Relaxed structures: P63/mmc MoSe2(0001) on P-3m1 BaMg2Bi2(0001)

9 cells of MoSe2(0001) on 4 of BaMg2Bi2(0001), with [2-1-10] along [11-20]; the film is strained by −2.1% and −2.1% in the plane and +1.4% along its normal. The learned potential PET-MAD placed the film on the substrate, for up to three pairs of terminations. DFT then relaxed up to 6 Å on each side of the interface, with the rest of the substrate held and the rest of the film rigid, and the same atoms of each slab alone.

The interface (12 Ba, 24 Bi, 24 Mg, 36 Mo and 72 Se atoms), relaxed in r2SCAN+rVV10:
168
Lattice="9.721 0 0 -4.8605 8.4186 0 0 0 61.44" pbc="T T F"
Mg 2.427 1.406 6.511
Mg 7.288 1.406 6.511
Mg -0.003 5.615 6.511
Mg 4.857 5.615 6.511
Bi -0.001 2.807 7.064
Bi 4.86 2.807 7.064
Bi -2.431 7.017 7.064
Bi 2.43 7.017 7.064
Ba 0.003 0.004 9.364
Ba 4.863 0.004 9.364
Ba -2.428 4.213 9.364
Ba 2.433 4.213 9.364
Bi 2.43 1.403 11.567
Bi 7.291 1.403 11.567
Bi 0 5.612 11.567
Bi 4.861 5.612 11.567
Mg 0 2.806 12.499
Mg 4.86 2.806 12.499
Mg -2.43 7.016 12.499
Mg 2.43 7.016 12.499
Mg 2.43 1.403 14.514
Mg 7.291 1.403 14.514
Mg 0 5.612 14.514
Mg 4.861 5.612 14.514
Bi 0 2.806 15.446
Bi 4.86 2.806 15.446
Bi -2.43 7.016 15.446
Bi 2.43 7.016 15.446
Ba 0 0 17.63
Ba 4.861 0 17.63
Ba -2.43 4.209 17.63
Ba 2.43 4.209 17.63
Bi 2.43 1.403 19.815
Bi 7.291 1.403 19.815
Bi 0 5.612 19.815
Bi 4.861 5.612 19.815
Mg 0 2.806 20.747
Mg 4.86 2.806 20.747
Mg -2.43 7.016 20.747
Mg 2.43 7.016 20.747
Mg 2.43 1.403 22.762
Mg 7.291 1.403 22.762
Mg 0 5.612 22.762
Mg 4.861 5.612 22.762
Bi 0 2.806 23.694
Bi 4.86 2.806 23.694
Bi -2.43 7.016 23.694
Bi 2.43 7.016 23.694
Ba -2.433 4.227 25.87
Ba 2.429 4.209 25.901
Ba -4.849 8.412 25.872
Ba -0.017 8.411 25.87
Bi 7.283 1.408 28.002
Bi 2.422 1.397 28.163
Bi -0.016 5.622 28.163
Bi 4.861 5.622 28.16
Mg -0.058 2.781 28.852
Mg 4.903 2.782 28.852
Mg -2.437 7.017 28.918
Mg 2.423 7.078 28.852
Se -0.823 2.4 31.631
Se 5.594 2.398 31.63
Se -2.475 5.187 31.641
Se -4.098 7.994 31.641
Se -0.855 7.992 31.641
Se 2.384 7.955 31.631
Se 2.383 2.41 31.684
Se 0.788 5.173 31.688
Se 3.979 5.174 31.685
Mo 0.775 1.446 33.339
Mo 3.993 1.445 33.337
Mo 7.246 1.444 33.283
Mo -0.85 4.261 33.34
Mo 5.619 4.262 33.337
Mo 0.758 7.048 33.341
Mo 4.01 7.048 33.34
Mo -2.477 7.058 33.328
Mo 2.384 4.252 33.407
Se -0.871 2.372 34.993
Se 2.385 2.361 35.05
Se 5.639 2.373 34.99
Se -2.477 5.191 35.015
Se 4.022 5.197 35.05
Se -4.093 7.992 35.016
Se -0.86 7.992 35.016
Se 2.384 8.011 34.994
Se 0.747 5.197 35.052
Se 0.765 1.445 38.286
Se 4.005 1.445 38.286
Se 7.245 1.445 38.286
Se -0.856 4.251 38.286
Se 2.385 4.251 38.286
Se 5.625 4.251 38.286
Se -2.476 7.057 38.286
Se 0.765 7.057 38.286
Se 4.005 7.057 38.286
Mo -0.856 2.38 39.968
Mo 2.385 2.38 39.968
Mo 5.625 2.38 39.968
Mo -2.476 5.186 39.968
Mo 0.765 5.186 39.968
Mo 4.005 5.186 39.968
Mo -4.096 7.992 39.968
Mo -0.856 7.992 39.968
Mo 2.385 7.992 39.968
Se 0.765 1.445 41.651
Se 4.005 1.445 41.651
Se 7.245 1.445 41.651
Se -0.856 4.251 41.651
Se 2.385 4.251 41.651
Se 5.625 4.251 41.651
Se -2.476 7.057 41.651
Se 0.765 7.057 41.651
Se 4.005 7.057 41.651
Se -0.856 2.38 44.941
Se 2.385 2.38 44.941
Se 5.625 2.38 44.941
Se -2.476 5.186 44.941
Se 0.765 5.186 44.941
Se 4.005 5.186 44.941
Se -4.096 7.992 44.941
Se -0.856 7.992 44.941
Se 2.385 7.992 44.941
Mo 0.765 1.445 46.624
Mo 4.005 1.445 46.624
Mo 7.245 1.445 46.624
Mo -0.856 4.251 46.624
Mo 2.385 4.251 46.624
Mo 5.625 4.251 46.624
Mo -2.476 7.057 46.624
Mo 0.765 7.057 46.624
Mo 4.005 7.057 46.624
Se -0.856 2.38 48.306
Se 2.385 2.38 48.306
Se 5.625 2.38 48.306
Se -2.476 5.186 48.306
Se 0.765 5.186 48.306
Se 4.005 5.186 48.306
Se -4.096 7.992 48.306
Se -0.856 7.992 48.306
Se 2.385 7.992 48.306
Se 0.768 1.446 51.59
Se 4.008 1.446 51.59
Se 7.248 1.446 51.59
Se -0.852 4.252 51.59
Se 2.388 4.252 51.59
Se 5.628 4.252 51.59
Se -2.473 7.058 51.59
Se 0.768 7.058 51.59
Se 4.008 7.058 51.59
Mo -0.852 2.381 53.262
Mo 2.388 2.381 53.262
Mo 5.629 2.381 53.262
Mo -2.472 5.187 53.262
Mo 0.768 5.187 53.262
Mo 4.008 5.187 53.262
Mo -4.092 7.993 53.262
Mo -0.852 7.993 53.262
Mo 2.388 7.993 53.262
Se 0.77 1.446 54.941
Se 4.011 1.446 54.941
Se 7.251 1.446 54.941
Se -0.85 4.253 54.941
Se 2.39 4.253 54.941
Se 5.631 4.253 54.941
Se -2.47 7.059 54.941
Se 0.77 7.059 54.941
Se 4.011 7.059 54.941

The strained slab of P63/mmc MoSe2(0001) alone (36 Mo and 72 Se atoms), relaxed in r2SCAN+rVV10:
108
Lattice="9.721 0 0 -4.8605 8.4186 0 0 0 38.4" pbc="T T F"
Se -0.862 2.395 7.557
Se 2.378 2.395 7.558
Se 5.619 2.395 7.557
Se -2.482 5.201 7.558
Se 0.758 5.201 7.557
Se 3.998 5.201 7.557
Se -4.102 8.007 7.558
Se -0.862 8.007 7.557
Se 2.378 8.008 7.558
Mo 0.758 1.46 9.237
Mo 3.999 1.46 9.237
Mo 7.239 1.46 9.237
Mo -0.862 4.266 9.237
Mo 2.379 4.266 9.237
Mo 5.619 4.266 9.237
Mo -2.482 7.072 9.237
Mo 0.758 7.072 9.237
Mo 3.999 7.072 9.237
Se -0.862 2.395 10.918
Se 2.379 2.395 10.918
Se 5.619 2.395 10.918
Se -2.482 5.201 10.918
Se 0.758 5.201 10.918
Se 3.999 5.201 10.918
Se -4.102 8.008 10.918
Se -0.862 8.008 10.918
Se 2.378 8.007 10.918
Se 0.76 1.445 14.192
Se 4 1.445 14.192
Se 7.24 1.445 14.192
Se -0.86 4.251 14.192
Se 2.38 4.251 14.192
Se 5.62 4.251 14.192
Se -2.481 7.057 14.192
Se 0.76 7.057 14.192
Se 4 7.057 14.192
Mo -0.86 2.38 15.874
Mo 2.38 2.38 15.874
Mo 5.62 2.38 15.874
Mo -2.481 5.186 15.874
Mo 0.76 5.186 15.874
Mo 4 5.186 15.874
Mo -4.101 7.993 15.874
Mo -0.86 7.993 15.874
Mo 2.38 7.993 15.874
Se 0.76 1.445 17.557
Se 4 1.445 17.557
Se 7.24 1.445 17.557
Se -0.86 4.251 17.557
Se 2.38 4.251 17.557
Se 5.62 4.251 17.557
Se -2.481 7.057 17.557
Se 0.76 7.057 17.557
Se 4 7.057 17.557
Se -0.86 2.38 20.847
Se 2.38 2.38 20.847
Se 5.62 2.38 20.847
Se -2.481 5.186 20.847
Se 0.76 5.186 20.847
Se 4 5.186 20.847
Se -4.101 7.993 20.847
Se -0.86 7.993 20.847
Se 2.38 7.993 20.847
Mo 0.76 1.445 22.529
Mo 4 1.445 22.529
Mo 7.24 1.445 22.529
Mo -0.86 4.251 22.529
Mo 2.38 4.251 22.529
Mo 5.62 4.251 22.529
Mo -2.481 7.057 22.529
Mo 0.76 7.057 22.529
Mo 4 7.057 22.529
Se -0.86 2.38 24.212
Se 2.38 2.38 24.212
Se 5.62 2.38 24.212
Se -2.481 5.186 24.212
Se 0.76 5.186 24.212
Se 4 5.186 24.212
Se -4.101 7.993 24.212
Se -0.86 7.993 24.212
Se 2.38 7.993 24.212
Se 0.763 1.446 27.496
Se 4.003 1.446 27.496
Se 7.243 1.446 27.496
Se -0.857 4.252 27.496
Se 2.383 4.252 27.496
Se 5.623 4.252 27.496
Se -2.478 7.058 27.496
Se 0.763 7.058 27.496
Se 4.003 7.058 27.496
Mo -0.857 2.381 29.168
Mo 2.383 2.381 29.168
Mo 5.624 2.381 29.168
Mo -2.477 5.187 29.168
Mo 0.763 5.187 29.168
Mo 4.004 5.187 29.168
Mo -4.097 7.994 29.168
Mo -0.857 7.994 29.168
Mo 2.383 7.994 29.168
Se 0.765 1.447 30.847
Se 4.006 1.447 30.847
Se 7.246 1.447 30.847
Se -0.855 4.253 30.847
Se 2.386 4.253 30.847
Se 5.626 4.253 30.847
Se -2.475 7.059 30.847
Se 0.765 7.059 30.847
Se 4.006 7.059 30.847
